Relaxed surfaces of CsAs2Ru8Al8Ti6Os8 (P4/mmm)

Miller indices refer to the conventional cell with roughly a = 4.3 Å, c = 28.1 Å. A slab's termination, or an adsorbate's site, needn't be the most stable one. Unless it was free, the lattice is the bulk crystal's, which may come from another functional.

A (001) slab (16 Al, 4 As, 2 Cs, 16 Os, 16 Ru and 12 Ti atoms), relaxed in r2SCAN:
66
Lattice="6.0637 0 0 0 6.0637 0 0 0 44.5442" pbc="T T F"
Cs 0 0 8.584
As 3.032 0 10.558
As 0 3.032 10.558
Ru 1.555 1.555 11.701
Ru 4.509 1.555 11.701
Ru 1.555 4.509 11.701
Ru 4.509 4.509 11.701
Al 0 0 13.09
Al 3.032 3.032 13.181
Ti 3.032 0 13.299
Ti 0 3.032 13.299
Os 1.509 1.509 14.722
Os 4.555 1.509 14.722
Os 1.509 4.555 14.722
Os 4.555 4.555 14.722
Ti 3.032 3.032 16.246
Ti 0 0 16.258
Al 3.032 0 16.266
Al 0 3.032 16.266
Os 1.518 1.518 17.767
Os 4.545 1.518 17.767
Os 1.518 4.545 17.767
Os 4.545 4.545 17.767
Al 0 0 19.298
Ti 3.032 0 19.305
Ti 0 3.032 19.305
Al 3.032 3.032 19.308
Ru 1.513 1.513 20.803
Ru 4.551 1.513 20.803
Ru 1.513 4.551 20.803
Ru 4.551 4.551 20.803
Al 0 0 22.278
Al 3.032 0 22.272
Al 0 3.032 22.272
Al 3.032 3.032 22.266
Ru 1.519 1.519 23.741
Ru 4.545 1.519 23.741
Ru 1.519 4.545 23.741
Ru 4.545 4.545 23.741
Al 0 0 25.236
Ti 3.032 0 25.239
Ti 0 3.032 25.239
Al 3.032 3.032 25.246
Os 1.513 1.513 26.777
Os 4.55 1.513 26.777
Os 1.513 4.55 26.777
Os 4.55 4.55 26.777
Ti 0 0 28.299
Al 3.032 0 28.278
Al 0 3.032 28.278
Ti 3.032 3.032 28.287
Os 1.523 1.523 29.822
Os 4.541 1.523 29.822
Os 1.523 4.541 29.822
Os 4.541 4.541 29.822
Ti 3.032 0 31.245
Ti 0 3.032 31.245
Al 0 0 31.363
Al 3.032 3.032 31.454
Ru 1.477 1.477 32.843
Ru 4.587 1.477 32.843
Ru 1.477 4.587 32.843
Ru 4.587 4.587 32.843
As 3.032 0 33.986
As 0 3.032 33.986
Cs 3.032 3.032 35.96

A (101) slab (24 Al, 6 As, 3 Cs, 24 Os, 24 Ru and 18 Ti atoms), relaxed in r2SCAN with the first 45 atoms held:
99
Lattice="4.2877 0 0 0 28.4887 0 0 0 30.3316" pbc="T T F"
As 2.144 1.373 12.429
Al 0 16.212 12.519
Ru 0 2.501 12.601
Ti 2.144 4.08 12.841
Os 2.144 17.731 12.751
Ti 0 19.231 12.979
Os 0 5.488 13.055
Os 2.144 20.742 13.209
Al 2.144 7.015 13.288
Al 0 22.312 13.448
Os 0 8.499 13.514
Ti 2.144 10.021 13.745
Ru 2.144 23.73 13.664
Ru 0 11.501 13.971
Al 2.144 12.954 14.192
Cs 0 27.198 14.192
Ru 0 14.406 14.413
Ti 2.144 15.887 14.638
Ru 2.144 2.178 14.72
Al 0 3.596 14.936
Os 0 17.409 14.87
Al 2.144 18.892 15.096
Os 2.144 5.165 15.175
Os 0 20.42 15.329
Ti 0 6.676 15.405
Ti 2.144 21.827 15.543
Os 2.144 8.176 15.633
Ru 0 23.407 15.783
Al 0 9.695 15.864
As 2.144 24.535 15.955
Ru 2.144 11.178 16.09
Al 0 12.631 16.311
Ru 2.144 14.084 16.533
As 2.144 0.728 16.668
Ru 0 1.855 16.839
Al 0 15.567 16.758
Os 2.144 17.086 16.99
Ti 2.144 3.435 17.08
Ti 0 18.586 17.218
Os 0 4.843 17.294
Os 2.144 20.097 17.448
Al 2.144 6.37 17.527
Al 0 21.667 17.687
Os 0 7.853 17.753
Ru 2.144 23.084 17.903
As 2.144 2.377 8.04
Ru 0 3.37 8.519
Ti 2.144 4.93 8.598
Os 0 6.35 8.893
Al 2.144 7.762 8.931
Os 0 9.084 9.321
Ti 2.144 10.641 9.566
Cs 0 28.003 9.731
Ru 0 12.17 9.807
Al 2.144 13.614 9.931
Ru 0 15.027 10.231
Ru 2.144 2.923 10.446
Ti 2.144 16.571 10.471
Os 0 18.135 10.692
Al 2.144 19.535 10.747
Al 0 4.315 10.766
Os 2.144 5.868 10.933
Os 0 20.922 11.107
Ti 0 7.356 11.21
Ti 2.144 22.375 11.269
Os 2.144 8.849 11.392
As 2.144 25.001 11.504
Ru 0 23.92 11.642
Al 0 10.358 11.655
Ru 2.144 11.819 11.829
Al 0 13.279 12.128
Ru 2.144 14.76 12.274
Ti 2.144 9.385 17.988
Ru 0 10.842 18.189
Al 2.144 12.296 18.447
Ru 0 13.763 18.631
Cs 0 26.541 18.714
Ru 2.144 1.758 18.861
Ti 2.144 15.21 18.868
Os 0 16.749 19.096
Al 0 3.037 19.197
Os 2.144 4.525 19.341
Al 2.144 18.199 19.32
Os 0 19.701 19.548
Ti 0 6.066 19.587
Os 2.144 7.616 19.822
Ti 2.144 21.125 19.771
Al 0 9.055 20.096
Ru 0 22.658 20.074
Ru 2.144 10.484 20.308
As 2.144 23.797 20.267
Al 0 11.983 20.486
Ru 2.144 13.467 20.763
Al 0 14.888 20.978
Os 2.144 16.332 21.15
Ti 0 17.863 21.396
Os 2.144 19.389 21.602
Al 0 20.82 21.929
Ru 2.144 22.128 22.015

A (112) slab (32 Al, 8 As, 4 Cs, 32 Os, 32 Ru and 24 Ti atoms), relaxed in r2SCAN:
132
Lattice="6.0637 0 0 0 28.8096 0 0 0 27.8075" pbc="T T F"
Al 3.032 7.951 8.13
Ti 0 7.728 8.197
Ru 1.542 15.988 8.551
Ru 4.522 15.988 8.551
Ru 1.706 3.56 8.705
Ru 4.357 3.56 8.705
Ti 0 22.829 8.687
Al 3.032 23.031 8.725
Al 0 10.945 8.89
Ti 3.032 10.96 8.877
As 0 25.564 9.033
Cs 3.032 28.081 9.012
Os 1.691 6.037 9.153
Os 4.373 6.037 9.153
Os 1.769 18.586 9.232
Os 4.295 18.586 9.232
As 0 1.909 9.529
Al 0 14.032 9.531
Al 3.032 13.996 9.494
Os 1.578 21.204 9.689
Os 4.486 21.204 9.689
Os 1.504 9.111 9.775
Os 4.56 9.111 9.775
Al 0 16.768 10.335
Ru 1.521 24.266 10.281
Ru 4.543 24.266 10.281
Ti 0 4.404 10.39
Ru 1.53 12.125 10.448
Ru 4.534 12.125 10.448
Ti 3.032 16.634 10.383
Al 3.032 4.228 10.604
Al 0 7.272 10.968
Ti 3.032 7.314 11.013
Ti 0 19.583 10.973
Al 3.032 19.596 11.147
Ru 1.513 14.926 11.371
Ru 4.551 14.926 11.371
Ru 1.508 2.466 11.462
Ru 4.556 2.466 11.462
Ti 3.032 22.435 11.545
Al 0 22.591 11.516
Ti 0 10.298 11.693
Al 3.032 10.299 11.678
As 3.032 25.194 11.999
Os 1.51 17.839 12.127
Os 4.554 17.839 12.127
Os 1.5 5.46 12.168
Os 4.563 5.46 12.168
Cs 0 27.554 12.31
Al 0 13.15 12.426
Al 3.032 13.155 12.427
Os 1.494 20.811 12.742
Os 4.57 20.811 12.742
As 3.032 1.023 12.756
Os 1.518 8.448 12.753
Os 4.545 8.448 12.753
Ti 0 15.999 13.228
Al 3.032 16.005 13.244
Al 0 3.516 13.28
Ti 3.032 3.674 13.329
Ru 1.501 23.773 13.276
Ru 4.562 23.773 13.276
Ru 1.52 11.403 13.505
Ru 4.544 11.403 13.505
Ti 0 6.656 13.898
Al 3.032 6.662 13.907
Al 0 18.957 13.9
Ti 3.032 18.963 13.909
Ru 1.512 14.216 14.303
Ru 4.552 14.216 14.303
Ru 1.531 1.846 14.532
Ru 4.533 1.846 14.532
Ti 0 21.945 14.479
Al 3.032 22.103 14.527
Al 0 9.614 14.564
Ti 3.032 9.62 14.58
Os 1.538 4.808 15.065
Os 4.526 4.808 15.065
Os 1.513 17.171 15.054
Os 4.55 17.171 15.054
As 0 24.596 15.051
Al 0 12.464 15.381
Al 3.032 12.469 15.381
Cs 3.032 26.874 15.497
Os 1.532 20.159 15.639
Os 4.532 20.159 15.639
Os 1.522 7.78 15.681
Os 4.542 7.78 15.681
As 0 0.425 15.809
Al 0 15.32 16.129
Ti 3.032 15.321 16.114
Al 3.032 3.028 16.292
Ti 0 3.184 16.262
Ru 1.524 23.153 16.346
Ru 4.54 23.153 16.346
Ru 1.519 10.693 16.436
Ru 4.545 10.693 16.436
Al 0 6.023 16.661
Ti 3.032 6.035 16.834
Ti 0 18.305 16.794
Al 3.032 18.347 16.839
Al 0 21.391 17.204
Ti 0 8.984 17.425
Ru 1.502 13.493 17.36
Ru 4.562 13.493 17.36
Ti 3.032 21.215 17.418
Ru 1.511 1.353 17.527
Ru 4.552 1.353 17.527
Al 3.032 8.851 17.473
Os 1.528 16.508 18.033
Os 4.535 16.508 18.033
Os 1.454 4.415 18.118
Os 4.61 4.415 18.118
Al 0 11.623 18.313
Al 3.032 11.587 18.277
As 3.032 23.71 18.279
Os 1.263 7.033 18.575
Os 4.801 7.033 18.575
Os 1.341 19.582 18.655
Os 4.723 19.582 18.655
As 3.032 0.055 18.775
Cs 0 26.347 18.795
Ti 0 14.659 18.931
Al 3.032 14.673 18.917
Al 0 2.588 19.082
Ti 3.032 2.79 19.121
Ru 1.325 22.059 19.102
Ru 4.738 22.059 19.102
Ru 1.49 9.631 19.256
Ru 4.574 9.631 19.256
Ti 3.032 17.891 19.611
Al 0 17.668 19.678

A (201) slab (40 Al, 10 As, 5 Cs, 40 Os, 40 Ru and 30 Ti atoms), relaxed in r2SCAN with the first 60 atoms held:
165
Lattice="4.2877 0 0 0 56.4914 0 0 0 26.8886" pbc="T T F"
Ru 0 15.344 11.508
Ru 2.144 43.59 11.508
Ti 2.144 16.837 11.622
Al 0 45.086 11.622
Os 0 18.372 11.739
Os 2.144 46.618 11.739
Al 2.144 19.868 11.852
Ti 0 48.131 11.854
Os 0 21.409 11.97
Os 2.144 49.654 11.97
Ti 2.144 22.828 12.078
Al 0 51.238 12.09
Ru 0 24.422 12.199
Ru 2.144 52.668 12.199
As 2.144 25.559 12.286
Cs 0 56.166 12.465
As 2.144 30.281 12.645
Ru 2.144 3.173 12.732
Ru 0 31.419 12.732
Al 0 4.603 12.84
Ti 2.144 33.012 12.853
Os 2.144 6.186 12.961
Os 0 34.432 12.961
Ti 0 7.71 13.077
Al 2.144 35.972 13.078
Os 2.144 9.223 13.192
Os 0 37.468 13.192
Al 0 10.755 13.309
Ti 2.144 39.003 13.309
Ru 2.144 12.251 13.423
Ru 0 40.497 13.423
Al 0 13.716 13.534
Al 2.144 41.962 13.534
Ru 2.144 15.181 13.646
Ru 0 43.427 13.646
Al 0 16.677 13.76
Ti 2.144 44.92 13.759
Os 2.144 18.209 13.876
Os 0 46.455 13.876
Ti 0 19.722 13.991
Al 2.144 47.951 13.99
Os 2.144 21.246 14.107
Os 0 49.492 14.107
Al 0 22.829 14.228
Ti 2.144 50.911 14.215
Ru 2.144 24.259 14.337
Ru 0 52.505 14.337
As 2.144 53.642 14.423
Cs 0 27.758 14.603
As 2.144 1.873 14.783
Ru 0 3.01 14.869
Ru 2.144 31.256 14.869
Ti 2.144 4.604 14.991
Al 0 32.686 14.978
Os 0 6.023 15.099
Os 2.144 34.269 15.099
Al 2.144 7.564 15.216
Ti 0 35.793 15.215
Os 0 9.06 15.33
Os 2.144 37.306 15.33
As 2.144 30.966 8.188
Cs 0 56.474 8.268
Ru 2.144 3.766 8.582
Al 0 5.091 8.56
Ru 0 31.987 8.596
Ti 2.144 33.549 8.561
Os 0 34.983 8.746
Al 2.144 36.394 8.682
Os 2.144 6.546 8.769
Ti 0 8.098 8.864
Os 2.144 9.651 8.992
Os 0 37.741 8.97
Al 0 11.098 9.055
Ti 2.144 39.312 9.101
Ru 2.144 12.542 9.151
Ru 0 40.846 9.221
Al 2.144 42.295 9.24
Al 0 14.037 9.315
Ru 2.144 15.55 9.377
Ru 0 43.725 9.432
Al 0 16.993 9.498
Ti 2.144 45.27 9.566
Al 2.144 48.259 9.608
Os 2.144 18.446 9.652
Os 0 46.858 9.658
Ti 0 20.008 9.773
Os 2.144 21.569 9.906
Al 0 23.063 9.944
Os 0 49.67 9.859
Ti 2.144 51.134 9.911
As 2.144 53.777 9.946
Cs 0 28.189 9.97
Ru 2.144 24.364 10.175
Ru 0 52.708 10.171
As 2.144 2.221 10.454
Ru 0 3.397 10.54
Ru 2.144 31.675 10.553
Ti 2.144 4.959 10.725
Os 0 6.409 10.846
Al 0 33.089 10.768
Os 2.144 34.647 10.822
Al 2.144 7.925 10.952
Ti 0 36.157 10.976
Os 0 9.39 11.073
Os 2.144 37.657 11.058
Ti 2.144 10.952 11.177
Al 0 39.182 11.2
Ru 0 12.404 11.303
Ru 2.144 40.65 11.273
Al 2.144 13.888 11.382
Al 0 42.123 11.454
Al 0 38.841 15.426
Ti 2.144 10.609 15.454
Ru 0 12.07 15.542
Ru 2.144 40.31 15.572
Al 0 41.796 15.612
Al 2.144 13.543 15.683
Ru 0 15.022 15.762
Ru 2.144 43.268 15.798
Ti 2.144 16.474 15.891
Al 0 44.738 15.868
Os 0 18.035 15.995
Os 2.144 46.263 16.01
Al 2.144 19.494 16.116
Ti 0 47.765 16.091
Os 0 21.012 16.222
Os 2.144 49.274 16.247
Ti 2.144 22.45 16.348
Al 0 50.833 16.3
Ru 0 24.003 16.521
Ru 2.144 52.246 16.512
As 2.144 25.15 16.634
Ru 2.144 3.068 16.891
Ru 0 31.252 16.901
Al 0 4.369 17.125
As 2.144 30.197 17.104
Cs 0 55.733 17.114
Os 2.144 5.863 17.163
Ti 2.144 32.822 17.164
Os 0 34.273 17.213
Ti 0 7.423 17.294
Os 2.144 8.982 17.416
Os 0 37.071 17.408
Al 2.144 35.679 17.473
Ti 2.144 38.649 17.51
Al 0 10.434 17.571
Ru 0 40.19 17.632
Ru 2.144 11.879 17.686
Al 0 13.385 17.741
Al 2.144 41.623 17.832
Ru 0 43.071 17.849
Ru 2.144 14.879 17.916
Al 0 16.319 18.009
Ti 2.144 44.606 17.967
Os 2.144 17.767 18.08
Os 0 46.178 18.098
Ti 0 19.311 18.205
Os 2.144 20.856 18.299
Os 0 48.938 18.321
Al 2.144 47.526 18.384
Al 0 22.308 18.503
Ru 2.144 23.621 18.507
Ti 2.144 50.374 18.507
Ru 0 51.937 18.472
As 2.144 52.958 18.879

A (100) slab (24 Al, 6 As, 3 Cs, 24 Os, 24 Ru and 18 Ti atoms), relaxed in r2SCAN with the first 33 atoms held:
99
Lattice="4.2877 0 0 0 28.1642 0 0 0 27.0993" pbc="T T F"
Cs 0 0 12.478
Ru 2.144 3.508 12.478
Al 0 4.943 12.478
Os 2.144 6.53 12.478
Ti 0 8.059 12.478
Os 2.144 9.576 12.478
Al 0 11.112 12.478
Ru 2.144 12.613 12.478
Al 0 14.082 12.478
Ru 2.144 15.551 12.478
Al 0 17.052 12.478
Os 2.144 18.589 12.478
Ti 0 20.106 12.478
Os 2.144 21.634 12.478
Al 0 23.222 12.478
Ru 2.144 24.656 12.478
As 2.144 2.368 14.622
Ru 0 3.508 14.622
Ti 2.144 5.107 14.622
Os 0 6.53 14.622
Al 2.144 8.075 14.622
Os 0 9.576 14.622
Ti 2.144 11.115 14.622
Ru 0 12.613 14.622
Al 2.144 14.082 14.622
Ru 0 15.551 14.622
Ti 2.144 17.049 14.622
Os 0 18.589 14.622
Al 2.144 20.089 14.622
Os 0 21.634 14.622
Ti 2.144 23.058 14.622
Ru 0 24.656 14.622
As 2.144 25.796 14.622
Cs 0 0 8.102
Al 0 5.102 8.156
Ti 0 8.12 8.242
Al 0 11.132 8.202
Ru 2.144 12.574 8.205
Ru 2.144 15.59 8.205
Al 0 17.032 8.202
Ti 0 20.044 8.242
Al 0 23.062 8.156
Ru 2.144 3.783 8.293
Os 2.144 6.571 8.266
Os 2.144 9.679 8.255
Al 0 14.082 8.251
Os 2.144 18.485 8.255
Os 2.144 21.594 8.266
Ru 2.144 24.381 8.293
As 2.144 2.39 10.274
Ru 0 3.568 10.267
Ti 2.144 5.141 10.34
Os 0 6.591 10.342
Al 2.144 8.111 10.342
Os 0 9.582 10.345
Ti 2.144 11.138 10.338
Al 2.144 14.082 10.318
Ti 2.144 17.026 10.338
Os 0 18.583 10.345
Al 2.144 20.054 10.342
Os 0 21.573 10.342
Ti 2.144 23.023 10.34
Ru 0 24.596 10.267
As 2.144 25.774 10.274
Ru 0 12.605 10.354
Ru 0 15.559 10.354
Al 0 5.03 16.708
Ti 0 8.103 16.725
Al 0 11.132 16.736
Al 0 14.082 16.703
Al 0 17.032 16.736
Ti 0 20.062 16.725
Al 0 23.134 16.708
Ru 2.144 3.609 16.819
Os 2.144 6.592 16.777
Os 2.144 9.603 16.771
Ru 2.144 12.6 16.789
Ru 2.144 15.564 16.789
Os 2.144 18.561 16.771
Os 2.144 21.572 16.777
Ru 2.144 24.555 16.819
Cs 0 0 17.302
Ru 0 3.78 18.796
Ti 2.144 11.1 18.85
Ru 0 12.642 18.84
Ru 0 15.522 18.84
Ti 2.144 17.065 18.85
Ru 0 24.384 18.796
Ti 2.144 5.329 18.95
Os 0 6.77 18.867
Os 0 9.53 18.855
Al 2.144 14.082 18.944
Os 0 18.635 18.855
Os 0 21.394 18.867
Ti 2.144 22.835 18.95
Al 2.144 8.169 19.045
Al 2.144 19.995 19.045
As 2.144 2.734 19.13
As 2.144 25.43 19.13

A (201) slab (40 Al, 10 As, 5 Cs, 40 Os, 40 Ru and 30 Ti atoms), relaxed in r2SCAN with the first 68 atoms held:
165
Lattice="4.2877 0 0 0 56.4914 0 0 0 28.76" pbc="T T F"
As 2.144 53.642 12.106
Cs 0 27.758 12.286
As 2.144 1.873 12.465
Ru 0 3.01 12.552
Ru 2.144 31.256 12.552
Ti 2.144 4.604 12.673
Al 0 32.686 12.661
Os 0 6.023 12.781
Os 2.144 34.269 12.781
Al 2.144 7.564 12.899
Ti 0 35.793 12.897
Os 0 9.06 13.012
Os 2.144 37.306 13.012
Ti 2.144 10.595 13.129
Al 0 38.838 13.129
Ru 0 12.088 13.243
Ru 2.144 40.334 13.243
Al 2.144 13.553 13.354
Al 0 41.799 13.354
Ru 0 15.018 13.466
Ru 2.144 43.264 13.466
Ti 2.144 16.512 13.58
Al 0 44.76 13.58
Os 0 18.047 13.696
Os 2.144 46.292 13.696
Al 2.144 19.543 13.81
Ti 0 47.805 13.812
Os 0 21.083 13.928
Os 2.144 49.329 13.928
Ti 2.144 22.503 14.036
Al 0 50.912 14.048
Ru 0 24.096 14.157
As 2.144 25.234 14.244
Ru 2.144 52.342 14.157
Cs 0 55.84 14.423
As 2.144 29.956 14.603
Ru 2.144 2.847 14.69
Ru 0 31.093 14.69
Al 0 4.277 14.798
Ti 2.144 32.687 14.811
Os 2.144 5.861 14.919
Os 0 34.106 14.919
Ti 0 7.384 15.035
Al 2.144 35.647 15.036
Os 2.144 8.897 15.15
Os 0 37.143 15.15
Al 0 10.429 15.267
Ti 2.144 38.678 15.267
Ru 2.144 11.925 15.381
Ru 0 40.171 15.381
Al 0 13.391 15.492
Al 2.144 41.636 15.492
Ru 2.144 14.856 15.604
Ru 0 43.101 15.604
Al 0 16.352 15.718
Ti 2.144 44.595 15.717
Os 2.144 17.884 15.834
Os 0 46.13 15.834
Ti 0 19.397 15.949
Al 2.144 47.626 15.948
Os 2.144 20.921 16.065
Os 0 49.166 16.065
Al 0 22.504 16.186
Ti 2.144 50.586 16.173
Ru 2.144 23.934 16.295
Ru 0 52.179 16.295
As 2.144 53.317 16.381
Cs 0 27.432 16.561
As 2.144 2.546 8.014
Ru 0 3.571 8.418
Ti 2.144 5.132 8.378
Al 2.144 7.981 8.497
Os 0 6.57 8.567
Os 0 9.328 8.787
Ti 2.144 10.895 8.912
Ru 0 12.436 9.037
Al 2.144 13.88 9.047
Ru 0 15.309 9.257
Ti 2.144 16.851 9.365
Al 2.144 19.793 9.395
Os 0 18.419 9.48
Os 0 21.177 9.679
Ti 2.144 22.624 9.71
As 2.144 25.236 9.752
Cs 0 56.306 9.927
Ru 0 24.162 9.985
As 2.144 30.522 10.189
Ru 2.144 3.27 10.373
Ti 2.144 33.127 10.517
Al 0 4.682 10.586
Os 2.144 6.243 10.637
Ru 0 31.541 10.552
Os 0 34.579 10.704
Al 2.144 36.007 10.655
Ti 0 7.747 10.801
Os 2.144 9.248 10.871
Os 0 37.376 10.927
Al 0 10.771 11.02
Ru 2.144 12.239 11.081
Ti 2.144 38.963 11.063
Ru 0 40.516 11.16
Al 2.144 41.965 11.216
Al 0 13.711 11.278
Ru 2.144 15.196 11.306
Ru 0 43.406 11.376
Al 0 16.656 11.469
Ti 2.144 44.962 11.522
Os 2.144 18.184 11.551
Os 0 46.557 11.629
Al 2.144 47.979 11.586
Ti 0 19.677 11.71
Os 2.144 21.189 11.775
Os 0 49.4 11.841
Ti 2.144 50.916 11.892
Al 0 22.739 11.961
Ru 2.144 24.166 11.963
Ru 0 52.484 12.199
Ru 2.144 31.166 16.716
As 2.144 1.568 16.803
Ru 0 2.74 16.897
Ti 2.144 4.315 16.947
Al 0 32.453 16.951
Os 2.144 33.94 16.98
Os 0 5.759 17.054
Ti 0 35.5 17.123
Al 2.144 7.274 17.169
Os 2.144 37.07 17.223
Os 0 8.74 17.277
Ti 2.144 10.291 17.402
Al 0 38.517 17.393
Ru 0 11.755 17.497
Ru 2.144 39.975 17.503
Al 2.144 13.224 17.645
Al 0 41.479 17.573
Ru 0 14.698 17.721
Ru 2.144 42.975 17.731
Ti 2.144 16.158 17.849
Al 0 44.433 17.845
Os 2.144 45.891 17.89
Os 0 17.709 17.96
Ti 0 47.461 18.033
Al 2.144 19.172 18.074
Os 2.144 49.027 18.127
Os 0 20.688 18.189
Ti 2.144 22.124 18.305
Al 0 50.503 18.331
Ru 2.144 51.816 18.285
Ru 0 23.68 18.481
As 2.144 24.831 18.591
Cs 0 55.498 18.795
Ru 2.144 2.803 18.884
Al 0 4.107 19.119
Os 2.144 5.581 19.122
Ti 0 7.123 19.264
Os 2.144 8.68 19.368
Al 0 10.123 19.532
Ru 2.144 11.559 19.638
Al 0 13.066 19.706
Ru 2.144 14.564 19.869
Al 0 15.997 19.977
Os 2.144 17.45 20.041
Ti 0 18.995 20.169
Os 2.144 20.534 20.261
Al 0 21.988 20.475
Ru 2.144 23.299 20.462

A (203) slab (40 Al, 10 As, 5 Cs, 40 Os, 40 Ru and 30 Ti atoms), relaxed in r2SCAN with the first 105 atoms held:
165
Lattice="4.2877 0 0 0 57.7785 0 0 0 31.7922" pbc="T T F"
Os 0 20.614 12.479
Ru 0 1.989 12.624
Ru 2.144 11.342 12.561
Ru 2.144 30.878 12.624
Ru 0 40.231 12.561
Ti 2.144 22.002 12.796
Al 0 12.774 12.888
Al 0 32.276 12.943
Al 2.144 41.663 12.888
Ti 2.144 3.547 12.98
Ru 2.144 14.207 13.215
Ru 0 23.56 13.152
Ru 0 43.096 13.215
Os 0 4.935 13.297
Os 2.144 33.824 13.297
As 2.144 24.672 13.406
Al 0 15.67 13.549
Ti 2.144 44.556 13.549
Al 2.144 6.441 13.641
Ti 0 35.314 13.637
Os 2.144 17.167 13.891
Os 0 46.057 13.891
Cs 0 55.869 13.933
Os 0 7.903 13.975
Os 2.144 36.793 13.975
Ti 0 18.647 14.229
Al 2.144 47.519 14.225
Ti 2.144 9.404 14.318
Al 0 38.291 14.317
As 2.144 29.289 14.46
Os 2.144 20.136 14.569
Os 0 49.026 14.569
Ru 2.144 1.511 14.714
Ru 0 10.864 14.651
Ru 0 30.401 14.714
Ru 2.144 39.754 14.651
Al 0 21.684 14.923
Ti 2.144 50.414 14.886
Al 0 2.909 15.033
Al 2.144 12.297 14.978
Al 0 41.186 14.978
Ti 2.144 31.959 15.07
Ru 2.144 23.082 15.242
Ru 0 51.972 15.242
Ru 0 13.729 15.305
Ru 2.144 42.619 15.305
Os 2.144 4.457 15.387
Os 0 33.346 15.387
As 2.144 53.084 15.496
Ti 2.144 15.189 15.639
Al 0 44.081 15.639
Ti 0 5.947 15.727
Al 2.144 34.853 15.731
Os 0 16.69 15.981
Cs 0 26.503 16.023
Os 2.144 45.579 15.981
Os 2.144 7.426 16.065
Os 0 36.315 16.065
Al 2.144 18.153 16.315
Ti 0 47.058 16.319
Al 0 8.924 16.407
Ti 2.144 37.816 16.408
As 2.144 57.7 16.55
Ru 2.144 10.387 16.741
Os 0 19.659 16.659
Ru 0 39.276 16.741
Os 2.144 48.548 16.659
Ru 0 1.034 16.804
Ru 2.144 29.923 16.804
Ti 2.144 21.047 16.976
Al 0 50.096 17.013
Al 0 11.82 17.068
Al 0 31.321 17.123
Al 2.144 40.709 17.068
Ti 2.144 2.592 17.16
Ru 0 22.605 17.332
Ru 2.144 51.494 17.332
Ru 2.144 13.252 17.395
Ru 0 42.141 17.395
Os 0 3.98 17.477
Os 2.144 32.869 17.477
As 2.144 23.717 17.586
Al 0 14.715 17.729
Ti 2.144 43.601 17.729
Al 2.144 5.486 17.821
Ti 0 34.359 17.817
Os 2.144 16.213 18.071
Os 0 45.102 18.071
Cs 0 54.915 18.113
Os 0 6.949 18.155
Os 2.144 35.838 18.155
Ti 0 17.692 18.409
Al 2.144 46.565 18.405
Ti 2.144 8.45 18.498
Al 0 37.336 18.497
Os 2.144 19.182 18.749
Os 0 48.071 18.749
Ru 0 9.91 18.831
Ru 2.144 38.799 18.831
Ru 2.144 0.557 18.894
Al 0 20.73 19.103
Ti 2.144 49.459 19.066
Al 0 1.955 19.213
Al 2.144 11.342 19.158
Al 0 40.232 19.158
As 2.144 2.316 7.986
Ru 0 3.251 8.578
Ti 2.144 4.78 8.792
Os 0 6.152 9.208
Al 2.144 7.547 9.344
Cs 0 57.488 9.338
Os 0 8.818 9.842
Ti 2.144 10.343 10.207
As 2.144 30.51 10.163
Ru 2.144 2.62 10.462
Ru 0 11.837 10.537
Ru 0 31.456 10.683
Al 2.144 13.274 10.785
Al 0 3.953 10.923
Ti 2.144 33.031 10.881
Os 2.144 5.491 11.207
Ru 0 14.673 11.171
Os 0 34.439 11.29
Al 2.144 35.859 11.446
Ti 0 6.942 11.599
Ti 2.144 16.188 11.555
Cs 0 27.589 11.6
Os 2.144 8.417 11.89
Os 0 17.753 11.885
Os 0 37.171 11.917
Al 2.144 19.182 12.049
As 2.144 0.907 12.284
Al 0 9.901 12.261
Ti 2.144 38.715 12.286
Ru 2.144 22.113 19.442
Os 2.144 3.446 19.481
Ru 0 12.782 19.464
Ru 2.144 41.706 19.487
Ru 0 50.974 19.452
As 2.144 52.098 19.74
Ti 0 5.002 19.839
Ti 2.144 14.205 19.806
Al 0 43.124 19.808
Os 0 15.72 20.148
Os 2.144 44.554 20.074
Os 2.144 6.546 20.193
Ti 0 46.078 20.443
Al 2.144 17.149 20.476
Al 0 7.968 20.576
Os 0 18.63 20.819
Os 2.144 47.606 20.76
Ru 2.144 9.383 20.894
Ti 2.144 20.026 21.148
Al 0 10.871 21.189
Al 0 49.013 21.194
Ru 2.144 50.316 21.362
Ru 2.144 12.325 21.571
Ru 0 21.529 21.552
As 2.144 22.643 21.84
Al 0 13.725 21.888
Os 2.144 15.153 22.167
Ti 0 16.656 22.524
Os 2.144 18.16 22.846
Al 0 19.568 23.269
Ru 2.144 20.858 23.465
